Relaxed point defects in In2ZnSnN4 (Pmn21)

Each is one defect in a periodic cell, named by the atoms that it adds and removes. Nearby atoms may have rearranged, and its site needn't be the most stable one. Unless it was free, the lattice is the bulk crystal's, which may come from another functional.

One interstitial N atom (In16N33Sn8Zn8, charge -2, atomic moments summing to 0.8 μB), relaxed in r2SCAN+rVV10:
65
Lattice="6.894 5.9829 -5.5825 6.894 -5.9829 -5.5825 -6.894 5.9829 -5.5825" pbc="T T T"
N 6.895 5.062 -14.696
In 5.141 4.074 -13.96
In 8.649 4.074 -13.96
N 3.407 0.957 -11.882
N 6.895 1.001 -11.865
N 10.383 0.956 -11.882
N 1.803 4.076 -11.903
N 5.179 4.064 -11.792
N 8.612 4.064 -11.791
N 3.396 6.906 -11.831
N 1.725 10.001 -11.786
In 5.137 1.997 -11.161
In 8.653 1.997 -11.161
Zn 3.44 4.986 -11.162
Sn 6.895 5.027 -11.151
In 1.667 2.047 -11.059
Sn 0.001 4.911 -11.135
In 1.675 7.936 -11.122
N 0 3.173 -9.893
N 3.505 -0.991 -9.175
N 6.895 -0.967 -9.151
N 10.284 -0.991 -9.176
N 3.42 5.012 -9.112
N 6.895 5.005 -9.084
N 5.231 1.925 -9.004
N 8.559 1.925 -9.004
N 0.002 5.397 -9.039
N -1.756 7.992 -8.963
N 1.758 7.992 -8.962
N -1.903 1.797 -8.876
N 1.903 1.797 -8.877
In -1.623 3.956 -8.473
In 1.625 3.956 -8.473
In 5.192 -2.059 -8.429
In 8.598 -2.059 -8.428
Zn 6.894 0.938 -8.372
Zn 0 1.054 -8.43
In 5.146 3.977 -8.368
In 8.645 3.977 -8.369
Sn -3.45 6.937 -8.369
Sn 3.452 6.936 -8.369
Sn 3.588 0.878 -8.318
Sn 10.201 0.877 -8.318
Zn 0.001 7.194 -8.291
N 6.896 -5.054 -6.355
N 0.001 0.94 -6.355
N 5.093 -1.908 -6.321
N 6.895 0.887 -6.338
N 1.713 4.05 -6.277
N -1.71 4.05 -6.278
N 3.5 0.924 -6.249
N 5.173 4.018 -6.203
In -1.738 1.981 -5.664
In 1.74 1.981 -5.663
Zn 3.457 -0.997 -5.579
Zn -3.435 5.003 -5.627
Sn 0.002 5.029 -5.638
Zn 3.438 5.003 -5.628
Sn 6.896 5.017 -5.601
In 5.23 -3.937 -5.476
In 5.221 1.954 -5.54
N 3.476 -0.971 -3.529
N -1.713 1.87 -3.488
N 1.714 1.87 -3.488
Zn 0.001 0.955 -2.801

One interstitial Zn atom (In16N32Sn8Zn9, charge +2), loosely relaxed in r2SCAN+rVV10:
65
Lattice="6.894 5.9829 -5.5825 6.894 -5.9829 -5.5825 -6.894 5.9829 -5.5825" pbc="T T T"
N 6.892 5.01 -14.704
In 5.168 3.986 -13.982
In 8.602 3.959 -13.985
Sn 3.45 6.943 -13.955
N 3.451 0.943 -11.887
N 6.903 0.919 -11.893
N 3.418 6.902 -11.87
N 1.72 10.13 -11.858
N 10.348 0.916 -11.802
N 5.19 4.001 -11.814
N 8.598 4.004 -11.822
N 1.692 4.076 -11.767
Zn 3.54 4.929 -11.274
In 1.722 8.12 -11.335
In 1.724 1.982 -11.175
In 5.175 1.951 -11.153
Sn 6.892 4.997 -11.186
In 8.606 1.968 -11.133
Zn 1.748 5.947 -9.872
N 3.423 -0.991 -9.151
N 0.066 5.028 -9.168
N 6.894 -0.934 -9.062
N 10.342 -0.95 -9.11
N 6.866 5.044 -9.12
N 3.381 5.061 -9.076
N 1.788 7.82 -9.059
N -1.705 1.94 -8.951
N 1.723 1.86 -9.017
N 5.16 1.909 -8.994
N 8.617 1.946 -8.965
N -1.726 7.914 -9.017
In 5.152 -2.004 -8.443
In 8.627 -1.991 -8.377
Zn 0.002 0.934 -8.375
Sn 3.448 0.91 -8.373
Zn 6.893 0.99 -8.371
In -1.72 4.009 -8.363
In 5.166 3.968 -8.398
In 8.625 4.041 -8.44
Sn -3.438 6.945 -8.365
Zn -0.095 7 -8.301
In 1.709 3.812 -8.235
Sn 3.599 6.996 -8.243
N 6.882 -5.015 -6.331
N 5.049 -2.011 -6.274
N 0 0.923 -6.344
N 3.446 0.915 -6.309
N 6.902 0.928 -6.307
N -1.719 4.039 -6.207
N 5.157 4.042 -6.238
N 1.72 4.001 -6.129
Sn 6.731 -1.046 -5.726
Zn 3.397 -0.996 -5.606
In -1.717 1.96 -5.61
In 5.16 1.98 -5.597
Zn -3.437 5.019 -5.601
Zn 3.447 4.96 -5.561
Sn 6.866 5.038 -5.603
In 5.182 -4.023 -5.516
In 1.716 1.919 -5.539
Sn -0.002 4.997 -5.545
N 3.481 -0.939 -3.569
N -1.654 1.924 -3.447
N 1.734 1.926 -3.388
Zn 0.035 0.971 -2.784

One interstitial Sn atom (In16N32Sn9Zn8, charge +4), loosely relaxed in r2SCAN+rVV10:
65
Lattice="6.894 5.9829 -5.5825 6.894 -5.9829 -5.5825 -6.894 5.9829 -5.5825" pbc="T T T"
N 6.911 5.02 -14.726
In 5.213 3.949 -14.051
In 8.6 3.958 -13.984
N 6.915 0.883 -11.896
N 3.452 1.003 -11.876
N 5.34 3.899 -11.882
N 1.73 10.291 -11.926
N 10.314 0.87 -11.764
N 8.611 3.968 -11.829
N 3.352 6.879 -11.81
N 1.587 4.161 -11.695
Zn 3.867 4.954 -11.488
In 1.726 8.35 -11.381
Sn 6.947 4.997 -11.191
In 5.207 1.902 -11.112
In 8.586 1.949 -11.102
In 1.728 2.016 -11.136
Sn 1.815 5.873 -10.301
N 3.397 -0.983 -9.168
N 0.093 5.027 -9.219
N 3.33 5.071 -9.066
N 6.846 5.065 -9.131
N 1.783 7.741 -9.146
N 10.343 -0.964 -9.045
N 6.873 -0.938 -9.018
N 1.722 1.871 -8.993
N -1.706 7.887 -9.033
N -1.721 1.938 -8.899
N 5.178 1.895 -8.947
N 8.597 1.964 -8.914
In 5.109 -2.031 -8.506
In 8.63 4.09 -8.496
Zn 0.01 0.932 -8.367
Sn 3.44 0.909 -8.357
Sn 10.318 0.962 -8.373
In 5.168 3.964 -8.402
Sn -3.43 6.968 -8.353
In 8.606 -1.987 -8.34
Zn 6.903 0.971 -8.316
In -1.733 4.012 -8.319
Zn -0.094 6.973 -8.3
In 1.687 3.798 -8.172
Sn 3.577 6.99 -8.196
N 6.87 -4.938 -6.319
N 4.872 -2.104 -6.338
N 0.006 0.922 -6.34
N 3.472 0.915 -6.293
N 7.018 0.853 -6.18
N -1.726 4.035 -6.171
N 5.169 4.046 -6.237
N 1.722 3.985 -6.082
Sn 6.474 -1.134 -5.742
Zn 3.338 -0.983 -5.6
In -1.696 1.955 -5.586
In 5.191 1.979 -5.598
Zn -3.418 5.09 -5.601
Sn 6.851 5.109 -5.619
In 5.132 -4.066 -5.472
In 1.732 1.911 -5.506
Zn 3.443 4.924 -5.519
Sn 0.007 4.983 -5.507
N 3.511 -0.915 -3.574
N -1.685 1.891 -3.44
N 1.728 1.937 -3.352
Zn 0.021 0.988 -2.772

One interstitial Sn atom (In16N32Sn9Zn8, charge +2), loosely relaxed in r2SCAN+rVV10:
65
Lattice="6.894 5.9829 -5.5825 6.894 -5.9829 -5.5825 -6.894 5.9829 -5.5825" pbc="T T T"
N 6.952 5.083 -14.635
In 5.273 3.918 -14.114
In 8.653 4.014 -13.917
Zn 3.501 5.169 -12.347
N 3.45 7.072 -12
N 3.452 0.85 -11.864
N 6.931 0.887 -11.924
N 1.721 4.012 -11.851
N 5.196 4.009 -11.885
N 10.339 0.952 -11.768
N 8.611 4.054 -11.766
N 1.723 10.006 -11.786
In 1.651 1.813 -11.213
In 5.23 1.85 -11.174
In 8.582 2.005 -11.166
Sn 6.879 4.998 -11.151
Sn 0.02 4.995 -11.134
In 1.73 7.961 -11.125
Sn 0.044 10.974 -11.097
Sn 3.404 3.781 -10.293
N 3.452 -0.941 -9.122
N 0.04 5.031 -9.065
N 6.847 5.029 -9.081
N 6.85 -0.915 -9.031
N -1.648 1.991 -9.018
N 1.701 1.96 -8.979
N 8.544 1.986 -9.019
N -1.711 7.837 -8.974
N 1.733 7.925 -8.959
N 10.354 -0.893 -8.9
N 5.219 1.926 -8.947
N 3.428 4.996 -8.639
In 8.547 -2.054 -8.515
Sn 10.342 1.18 -8.51
Sn 3.45 0.961 -8.363
In -1.723 4.038 -8.358
In 8.608 4.036 -8.366
Zn 0.033 6.942 -8.372
In 5.14 -1.975 -8.328
Zn -0.012 0.987 -8.316
Zn 6.919 0.974 -8.302
Sn -3.44 6.907 -8.334
Sn 3.443 6.998 -8.262
In 5.304 3.949 -8.101
In 1.565 3.956 -8.057
N 6.834 -5.108 -6.357
N -0.027 0.929 -6.289
N 3.442 0.901 -6.304
N 6.93 0.92 -6.277
N 5.183 -1.927 -6.177
N -1.719 4.027 -6.196
N 5.178 3.995 -5.976
N 1.711 4 -5.943
In 5.2 -3.977 -5.581
Zn 3.447 -1.011 -5.567
Zn -3.447 4.931 -5.57
In 1.722 1.873 -5.522
In 5.173 1.873 -5.544
In -1.724 1.983 -5.545
Sn -0.053 5.005 -5.493
Zn 3.452 5.012 -5.503
N 3.444 -0.965 -3.542
N -1.741 1.939 -3.381
N 1.715 1.859 -3.368
Zn -0.042 0.954 -2.803

One interstitial Sn atom (In16N32Sn9Zn8, charge +3, atomic moments summing to 0.8 μB), loosely relaxed in r2SCAN+rVV10:
65
Lattice="6.894 5.9829 -5.5825 6.894 -5.9829 -5.5825 -6.894 5.9829 -5.5825" pbc="T T T"
N 6.944 5.083 -14.603
In 5.248 3.933 -14.09
In 8.653 3.997 -13.917
Zn 3.473 5.212 -12.333
N 3.449 7.104 -12.004
N 3.45 0.863 -11.86
N 6.966 0.86 -11.933
N 10.34 0.923 -11.807
N 1.778 3.998 -11.79
N 5.114 4 -11.793
N 8.592 4.049 -11.767
N 1.718 10.02 -11.782
In 1.627 1.782 -11.247
In 5.262 1.794 -11.22
In 8.601 1.998 -11.178
Sn 0.025 4.994 -11.131
Sn 6.869 4.997 -11.138
In 1.718 7.972 -11.139
Sn 0.038 10.965 -11.072
Sn 3.423 3.729 -10.294
N 3.449 -0.945 -9.119
N 0.043 5.035 -9.069
N 6.849 5.034 -9.076
N 6.85 -0.905 -9.013
N -1.643 1.999 -9.031
N 1.777 2.021 -9.031
N 5.145 1.996 -9.007
N 8.541 1.996 -9.031
N 1.738 7.913 -8.976
N 10.348 -0.879 -8.887
N -1.707 7.852 -8.942
N 3.441 4.945 -8.672
In 8.553 -2.043 -8.503
Sn 10.342 1.199 -8.511
In -1.721 4.046 -8.361
In 8.612 4.044 -8.364
Zn 0.045 6.94 -8.38
In 5.138 -1.987 -8.332
Sn 3.451 0.945 -8.349
Zn 0 1.007 -8.336
Zn 6.901 1.002 -8.325
Sn -3.443 6.908 -8.336
Sn 3.447 6.975 -8.301
In 5.329 3.971 -8.061
In 1.557 3.976 -8.042
N 6.81 -5.13 -6.358
N -0.019 0.922 -6.308
N 3.444 0.899 -6.295
N 6.919 0.917 -6.299
N 5.196 -1.934 -6.182
N -1.715 4.039 -6.198
N 1.719 3.987 -5.935
N 5.175 3.984 -5.949
In 5.184 -3.985 -5.595
Zn 3.446 -1.017 -5.572
In -1.714 1.992 -5.56
Zn -3.446 4.929 -5.565
In 1.72 1.865 -5.508
In 5.174 1.864 -5.518
Sn -0.041 4.988 -5.481
Zn 3.451 5.006 -5.486
N 3.446 -0.958 -3.546
N -1.739 1.931 -3.397
N 1.711 1.872 -3.349
Zn -0.047 0.956 -2.804

One interstitial In atom (In17N32Sn8Zn8, charge +3), loosely relaxed in r2SCAN+rVV10:
65
Lattice="6.894 5.9829 -5.5825 6.894 -5.9829 -5.5825 -6.894 5.9829 -5.5825" pbc="T T T"
N 6.9 5.064 -14.599
In 5.149 4.014 -13.941
In 8.62 3.974 -13.923
N 3.449 7.141 -11.951
N 10.341 0.882 -11.898
N 3.447 1.035 -11.802
N 8.601 4.034 -11.767
N 1.72 10.094 -11.769
N 1.793 3.984 -11.726
N 5.106 3.986 -11.726
In 1.449 1.778 -11.355
Zn 3.461 5.353 -11.37
In 5.444 1.78 -11.349
In 8.679 1.985 -11.152
In 1.684 8.036 -11.169
Sn 0.021 4.996 -11.144
Sn 6.879 4.998 -11.144
Sn -0.033 10.931 -11.071
In 3.444 3.158 -10.25
N 3.447 -0.982 -9.091
N 10.342 -0.906 -9.069
N 1.838 2.02 -9.093
N 5.056 2.02 -9.092
N -0.004 5.046 -9.092
N 3.448 4.983 -9.053
N 6.9 5.046 -9.092
N 6.889 -0.919 -9.016
N -1.694 1.973 -9
N 8.589 1.973 -9
N 1.733 7.913 -9.02
N -1.703 7.915 -8.902
In 8.64 -1.969 -8.358
Zn -0.014 1.002 -8.359
Zn 6.909 1.001 -8.357
Sn 10.341 1.04 -8.423
In -1.734 4.031 -8.354
In 8.63 4.031 -8.353
Zn 0.052 6.949 -8.423
Sn 3.448 6.96 -8.377
In 5.169 -2.008 -8.339
Sn 3.447 0.876 -8.282
Sn -3.446 6.957 -8.323
In 1.61 4.057 -8.174
In 5.286 4.056 -8.176
N 0.208 6.783 -6.394
N -0.001 0.931 -6.327
N 6.898 0.93 -6.326
N 5.19 -1.949 -6.184
N 3.448 0.891 -6.242
N -1.718 4.112 -6.188
N 1.748 3.966 -6.074
N 5.148 3.965 -6.075
In 5.11 -3.998 -5.569
In -1.681 2.055 -5.588
Zn 3.448 -1.024 -5.543
In 1.724 1.902 -5.494
In 5.172 1.901 -5.494
Sn 0.034 4.949 -5.487
Zn -3.446 5.018 -5.534
Zn 3.448 4.984 -5.527
N 3.447 -0.92 -3.508
N -1.732 1.932 -3.438
N 1.704 1.933 -3.319
Zn -0.053 0.966 -2.842
N -0.21 0.799 -0.813

One interstitial In atom (In17N32Sn8Zn8, charge +1), loosely relaxed in r2SCAN+rVV10:
65
Lattice="6.894 5.9829 -5.5825 6.894 -5.9829 -5.5825 -6.894 5.9829 -5.5825" pbc="T T T"
N 6.962 4.977 -14.665
In 8.692 3.885 -13.932
In 5.185 4.036 -13.922
N 3.502 0.914 -11.906
N 6.885 0.945 -11.93
N 3.46 6.929 -11.883
N 8.631 4.028 -11.769
N 1.765 4.099 -11.816
N 5.189 4.052 -11.77
N 1.733 10.059 -11.786
In 1.855 2.02 -11.265
In 5.199 1.987 -11.155
Zn 3.474 5.003 -11.187
In 1.711 7.986 -11.209
Sn 0.015 11.03 -11.158
In 8.579 1.963 -11.124
Sn 6.906 4.958 -11.064
In -0.221 2.417 -9.482
N -2.294 2.303 -9.241
N 3.487 5 -9.161
N 3.447 -0.957 -9.102
N 6.906 -0.902 -9.116
N 10.381 -0.911 -9.123
N -0.023 5.009 -9.068
N 1.686 7.872 -9.062
N 1.912 1.901 -8.953
N 8.506 1.938 -8.972
N 5.234 1.959 -9.002
N 6.888 5.063 -9.024
N -1.71 7.96 -8.965
In 5.203 -1.983 -8.467
Sn 3.411 6.916 -8.481
In 8.629 -1.911 -8.388
Sn 10.238 0.984 -8.361
In 8.614 3.998 -8.367
Zn -0.012 6.971 -8.366
Sn 3.621 0.923 -8.294
Zn 6.873 0.982 -8.346
In 5.185 3.993 -8.329
In 1.825 4.058 -8.29
In -1.935 4.257 -8.252
Zn 0.595 0.523 -8.032
N 3.309 6.838 -6.421
N 5.149 -1.854 -6.309
N 6.892 0.939 -6.315
N 6.854 -4.969 -6.243
N 0.069 0.902 -6.222
N 3.49 0.952 -6.239
N 1.744 4.048 -6.163
N 5.191 4.062 -6.169
N -1.728 4.056 -6.147
In 4.914 -3.935 -5.905
Zn 3.451 -0.974 -5.576
Sn 6.899 -0.97 -5.595
In -1.696 1.973 -5.611
Sn 0.018 5.034 -5.584
Zn 3.476 4.998 -5.564
In 1.774 2.007 -5.514
In 5.215 2.003 -5.531
Zn -3.472 5.012 -5.536
N 3.324 -0.802 -3.565
N -1.729 1.913 -3.429
N 1.674 2.009 -3.363
Zn -0.007 0.999 -2.758
Sn 3.42 1.073 -2.799

N in place of one Zn atom (In16N33Sn8Zn7, charge +1), loosely relaxed in r2SCAN+rVV10:
64
Lattice="6.894 5.9829 -5.5825 6.894 -5.9829 -5.5825 -6.894 5.9829 -5.5825" pbc="T T T"
N 6.898 5.293 -14.292
In 5.058 3.973 -13.864
In 8.731 3.971 -13.864
N 3.435 0.927 -11.924
N 6.896 0.949 -11.92
N 10.36 0.928 -11.922
N 3.443 6.907 -11.887
N 1.727 4.067 -11.839
N 5.122 3.983 -11.736
N 8.676 3.982 -11.736
N 1.687 10.07 -11.722
In 1.745 2.021 -11.151
Sn 6.9 4.837 -11.157
In 1.709 7.982 -11.162
In 5.153 1.919 -11.128
In 8.64 1.918 -11.129
Zn 3.417 4.993 -11.14
Sn 0.003 11.113 -11.101
N 3.453 -0.939 -9.133
N 6.896 -0.924 -9.12
N 10.338 -0.938 -9.134
N -1.961 2.065 -9.072
N 1.967 2.065 -9.076
N 0.003 5.074 -9.119
N 3.467 5.066 -9.114
N 6.897 5.063 -9.116
N 5.241 1.946 -8.968
N 8.551 1.946 -8.968
N -1.715 7.955 -8.998
N 1.719 7.954 -8.999
In 5.195 -1.992 -8.413
In 8.597 -1.991 -8.412
Sn 3.501 0.984 -8.382
Zn 6.896 0.982 -8.361
Sn 10.289 0.986 -8.382
In -1.721 4.022 -8.408
In 1.726 4.02 -8.41
In 5.17 4.009 -8.358
In 8.625 4.01 -8.357
Zn 0.002 6.973 -8.369
Sn 3.471 6.968 -8.399
N 0.005 0.529 -8.124
N 0.007 0.619 -6.776
N 6.896 -4.974 -6.337
N 5.175 -1.917 -6.257
N 3.456 0.925 -6.305
N 6.897 0.956 -6.318
N -1.712 4.048 -6.233
N 1.717 4.049 -6.234
N 5.214 4.087 -6.14
In -1.752 2.003 -5.68
In 1.757 2.003 -5.678
In 5.155 -3.961 -5.564
Zn 3.485 -0.991 -5.558
Sn 6.898 -0.964 -5.604
In 5.192 1.999 -5.58
Zn -3.451 5.011 -5.592
Sn 0.002 5.024 -5.598
Zn 3.456 5.011 -5.594
N 3.432 -0.916 -3.533
N -1.684 1.93 -3.515
N 1.688 1.931 -3.513
Zn 0 0.992 -2.807
Sn 3.428 0.987 -2.818

N in place of one Zn atom (In16N33Sn8Zn7, charge +3), loosely relaxed in r2SCAN+rVV10:
64
Lattice="6.894 5.9829 -5.5825 6.894 -5.9829 -5.5825 -6.894 5.9829 -5.5825" pbc="T T T"
N 7.08 5.461 -14.444
In 8.762 3.914 -13.915
In 5.124 4.095 -13.911
N 10.322 0.928 -11.932
N 3.411 0.962 -11.862
N 6.872 0.951 -11.91
N 3.42 6.884 -11.903
N 8.677 4.019 -11.785
N 5.163 4.063 -11.783
N 1.719 10.065 -11.762
N 1.719 4.015 -11.747
In 8.609 1.942 -11.15
In 1.656 1.958 -11.19
In 5.156 1.986 -11.171
Sn 6.927 4.926 -11.221
In 1.69 7.974 -11.196
Sn 0.042 11.106 -11.174
Zn 3.424 4.984 -11.149
N 6.885 5.088 -9.169
N 3.494 -0.983 -9.137
N 6.898 -0.925 -9.083
N 10.33 -0.917 -9.137
N 3.399 4.953 -9.108
N -0.03 5.055 -9.11
N -1.886 2.02 -9.029
N 5.114 1.975 -8.998
N 8.519 1.968 -8.986
N 1.694 7.908 -9.03
N -1.706 8.016 -8.956
N 1.432 1.515 -8.803
In 5.225 -2.054 -8.389
In 8.619 -1.971 -8.364
Zn 6.868 0.99 -8.367
Sn 10.279 1.011 -8.401
In -1.764 4.013 -8.406
In 5.18 4.03 -8.351
In 8.618 4.038 -8.394
Sn 3.427 6.906 -8.407
Zn -0.018 6.975 -8.36
Sn 3.55 0.867 -8.3
In 1.635 4.026 -8.337
N 0.597 0.613 -8.2
N 0.293 0.773 -6.889
N 6.835 -4.98 -6.375
N 3.494 0.938 -6.261
N 6.878 0.944 -6.336
N 5.162 -1.936 -6.243
N -1.709 4.068 -6.232
N 1.72 4.052 -6.211
N 5.223 4.097 -6.131
In -1.845 2.049 -5.669
Sn 6.872 -0.969 -5.594
In 1.793 2.021 -5.609
Zn -3.437 5.017 -5.599
Sn -0.004 5.033 -5.564
Zn 3.452 5.025 -5.59
In 5.108 -3.98 -5.546
Zn 3.487 -0.994 -5.545
In 5.218 2.02 -5.536
N 3.429 -0.871 -3.526
N -1.734 1.88 -3.525
N 1.688 1.957 -3.464
Zn -0.02 1.001 -2.84
Sn 3.436 1.028 -2.784

N in place of one Zn atom (In16N33Sn8Zn7, charge -1), loosely relaxed in r2SCAN+rVV10:
64
Lattice="6.894 5.9829 -5.5825 6.894 -5.9829 -5.5825 -6.894 5.9829 -5.5825" pbc="T T T"
N 6.903 4.847 -14.71
In 5.176 4.019 -13.907
In 8.594 3.958 -13.901
N 3.444 0.906 -11.85
N 6.884 0.914 -11.904
N 10.329 0.922 -11.918
N 3.435 6.867 -11.889
N 1.711 4.007 -11.771
N 1.752 9.994 -11.804
N 5.184 4.027 -11.742
N 8.584 4.052 -11.736
In 1.704 1.942 -11.168
In 5.183 1.978 -11.159
In 8.605 1.977 -11.153
Zn 3.454 4.951 -11.173
Sn 6.87 5.174 -11.121
In 1.738 7.954 -11.137
Sn 0.015 10.946 -11.134
N 3.435 -0.996 -9.099
N 6.871 -0.966 -9.067
N 10.316 -0.985 -9.1
N -2.185 2.131 -9.121
N -0.011 5.016 -9.076
N 3.487 5.019 -9.136
N 5.133 1.896 -8.989
N 8.463 1.875 -8.991
N 1.816 1.987 -8.955
N 6.896 4.979 -9.029
N 1.741 7.867 -8.98
N -1.747 7.904 -8.941
N 0.473 1.711 -8.496
In 5.168 -2.065 -8.396
In 8.598 -2.014 -8.364
Sn 10.214 0.935 -8.379
In 8.631 3.939 -8.392
In 5.181 3.954 -8.355
Sn 3.492 6.938 -8.395
Zn -0.009 6.958 -8.361
Sn 3.506 0.874 -8.291
Zn 6.833 0.946 -8.333
In -1.757 3.993 -8.341
In 1.767 4.142 -8.304
Sn -3.474 6.943 -8.346
N 0.264 1.781 -7.281
N 6.884 -5.074 -6.306
N 6.894 0.926 -6.284
N 5.17 -1.965 -6.232
N 3.484 0.892 -6.24
N -1.707 3.977 -6.165
N 5.158 4.018 -6.199
N 1.76 4.085 -6.157
In -1.619 1.827 -5.738
Sn 6.875 -0.998 -5.567
In 1.759 1.972 -5.606
Zn -3.443 4.943 -5.572
Zn 3.478 5.011 -5.553
In 5.159 -4.036 -5.543
Zn 3.444 -1.048 -5.537
In 5.194 1.984 -5.51
Sn -0.006 4.997 -5.548
N 3.424 -0.925 -3.509
N -1.682 1.885 -3.504
N 1.691 1.92 -3.437
Zn -0.005 0.915 -2.779

N in place of one Zn atom (In16N33Sn8Zn7, charge -3), loosely relaxed in r2SCAN+rVV10:
64
Lattice="6.894 5.9829 -5.5825 6.894 -5.9829 -5.5825 -6.894 5.9829 -5.5825" pbc="T T T"
N 6.895 4.761 -14.751
In 5.171 4.003 -13.89
In 8.594 3.961 -13.876
N 6.892 0.912 -11.881
N 10.352 0.899 -11.9
N 3.521 6.918 -11.854
N 3.432 0.892 -11.835
N 1.714 4.058 -11.781
N 1.761 9.987 -11.82
N 5.147 3.956 -11.735
N 8.617 3.983 -11.718
In 1.715 1.982 -11.198
Zn 3.481 4.982 -11.173
Sn 6.867 5.154 -11.2
Sn 0.019 10.926 -11.158
In 5.17 1.93 -11.118
In 8.634 1.934 -11.114
Sn -0.015 5.014 -11.143
In 1.777 7.957 -11.126
N -2.282 2.183 -9.184
N 3.425 -0.988 -9.084
N 6.869 -0.958 -9.072
N 10.324 -0.974 -9.092
N 3.493 5.046 -9.14
N 6.9 4.969 -9.052
N -0.01 5.075 -9.076
N 1.842 2.07 -9.017
N 1.743 7.87 -8.969
N 5.102 1.877 -8.945
N 8.458 1.853 -8.949
N -1.742 7.9 -8.942
N 0.449 1.892 -8.587
In 5.161 -2.045 -8.385
In 8.598 -2.01 -8.372
In 8.64 3.937 -8.412
In -1.72 3.978 -8.352
In 5.177 3.955 -8.376
Sn 3.496 6.95 -8.374
Sn 3.42 0.893 -8.257
Zn 6.81 0.945 -8.313
Sn 10.234 0.938 -8.335
In 1.756 4.152 -8.324
Sn -3.465 6.941 -8.331
Zn -0.011 6.983 -8.342
N 0.277 1.397 -7.432
N 6.899 -5.081 -6.302
N 6.898 0.957 -6.266
N 5.181 -1.941 -6.218
N 3.421 0.928 -6.199
N -1.731 4.025 -6.192
N 5.155 4.014 -6.217
N 1.775 4.091 -6.191
In -1.435 1.859 -5.705
In 5.18 -4.029 -5.562
In 1.563 1.947 -5.599
Zn -3.449 4.946 -5.566
Sn 0.001 4.971 -5.562
Zn 3.48 4.993 -5.556
Zn 3.434 -1.031 -5.526
In 5.156 1.984 -5.511
N 3.438 -0.924 -3.501
N -1.686 1.903 -3.436
N 1.712 1.923 -3.379
Zn 0.002 0.913 -2.791

N in place of one Zn atom (In16N33Sn8Zn7, charge +2, atomic moments summing to 0.8 μB), loosely relaxed in r2SCAN+rVV10:
64
Lattice="6.894 5.9829 -5.5825 6.894 -5.9829 -5.5825 -6.894 5.9829 -5.5825" pbc="T T T"
N 7.084 5.416 -14.429
In 8.745 3.945 -13.924
In 5.153 4.136 -13.919
N 10.329 0.925 -11.951
N 6.872 0.945 -11.91
N 3.418 6.884 -11.911
N 3.412 0.965 -11.847
N 8.684 4.018 -11.783
N 5.183 4.075 -11.783
N 1.724 4.008 -11.744
N 1.71 10.074 -11.748
In 8.613 1.946 -11.166
In 5.163 1.997 -11.166
Sn 6.949 4.946 -11.213
Zn 3.434 4.983 -11.15
In 1.709 7.977 -11.193
In 1.654 1.954 -11.139
Sn 0.03 11.109 -11.132
N 6.885 5.084 -9.155
N 3.508 -0.985 -9.136
N 6.903 -0.931 -9.087
N 10.324 -0.915 -9.143
N 3.39 4.938 -9.104
N -0.027 5.056 -9.116
N -1.891 2.021 -9.016
N 5.112 1.971 -8.994
N 8.507 1.98 -8.998
N 1.701 7.918 -9.028
N -1.699 8.033 -8.947
N 1.466 1.573 -8.787
In 5.223 -2.081 -8.426
In 8.624 -1.977 -8.36
Zn 6.847 0.988 -8.372
Sn 10.254 1.014 -8.407
In -1.77 4.029 -8.406
In 8.615 4.046 -8.376
Sn 3.436 6.907 -8.436
Sn -3.452 7.026 -8.351
Zn -0.01 6.976 -8.365
Sn 3.526 0.871 -8.303
In 1.624 3.969 -8.347
In 5.179 4.028 -8.342
N 0.502 0.684 -8.197
N 0.184 0.833 -6.807
N 6.839 -4.982 -6.357
N 5.168 -1.943 -6.264
N 3.496 0.936 -6.257
N 6.884 0.948 -6.335
N -1.707 4.049 -6.233
N 1.719 4.031 -6.214
N 5.222 4.093 -6.128
In -1.728 1.967 -5.789
Zn 3.491 -0.993 -5.553
Sn 6.876 -0.97 -5.603
In 1.774 1.989 -5.604
Zn -3.422 5.001 -5.594
Sn -0.001 5.02 -5.571
Zn 3.442 5.014 -5.601
In 5.104 -3.978 -5.544
In 5.214 2.013 -5.532
N -1.719 1.857 -3.589
N 3.425 -0.857 -3.522
N 1.69 1.953 -3.453
Zn -0.019 0.998 -2.822

N in place of one Zn atom (In16N33Sn8Zn7, charge -2, atomic moments summing to 0.7 μB), loosely relaxed in r2SCAN+rVV10:
64
Lattice="6.894 5.9829 -5.5825 6.894 -5.9829 -5.5825 -6.894 5.9829 -5.5825" pbc="T T T"
N 6.894 4.804 -14.741
In 5.172 4.018 -13.899
In 8.587 3.97 -13.886
N 6.887 0.913 -11.892
N 10.332 0.909 -11.91
N 3.477 6.895 -11.873
N 3.441 0.904 -11.842
N 1.711 4.036 -11.783
N 1.759 9.992 -11.811
N 5.174 4.004 -11.736
N 8.591 4.031 -11.722
In 1.71 1.968 -11.186
Zn 3.463 4.971 -11.173
Sn 0.016 10.934 -11.155
In 5.179 1.96 -11.137
In 8.616 1.964 -11.136
Sn 6.866 5.172 -11.132
In 1.763 7.959 -11.126
N -2.239 2.146 -9.153
N 3.428 -0.993 -9.092
N 6.868 -0.964 -9.072
N 10.314 -0.984 -9.1
N 3.491 5.039 -9.139
N -0.014 5.063 -9.08
N 5.111 1.882 -8.968
N 8.452 1.862 -8.974
N 1.843 2.054 -8.996
N 6.898 4.966 -9.02
N 1.743 7.877 -8.969
N -1.748 7.909 -8.935
N 0.474 1.912 -8.533
In 5.161 -2.057 -8.392
In 8.593 -2.02 -8.376
Sn 10.212 0.931 -8.357
In 5.172 3.948 -8.363
In 8.642 3.932 -8.398
In -1.725 3.973 -8.352
Zn -0.012 6.979 -8.353
Sn 3.497 6.952 -8.386
Sn 3.454 0.882 -8.268
Zn 6.814 0.946 -8.321
In 1.757 4.165 -8.32
Sn -3.469 6.937 -8.338
N 0.302 1.474 -7.356
N 6.893 -5.075 -6.303
N 6.899 0.947 -6.273
N 5.177 -1.958 -6.224
N 3.469 0.907 -6.213
N -1.715 3.989 -6.181
N 5.15 4.018 -6.208
N 1.755 4.064 -6.178
In -1.512 1.826 -5.738
In 5.168 -4.039 -5.553
Sn 6.876 -0.98 -5.568
In 1.661 1.93 -5.61
Zn -3.441 4.941 -5.569
Sn -0.006 4.982 -5.556
Zn 3.469 4.995 -5.56
Zn 3.446 -1.04 -5.526
In 5.178 1.987 -5.504
N 3.438 -0.931 -3.5
N -1.682 1.896 -3.472
N 1.702 1.912 -3.414
Zn -0.004 0.915 -2.783
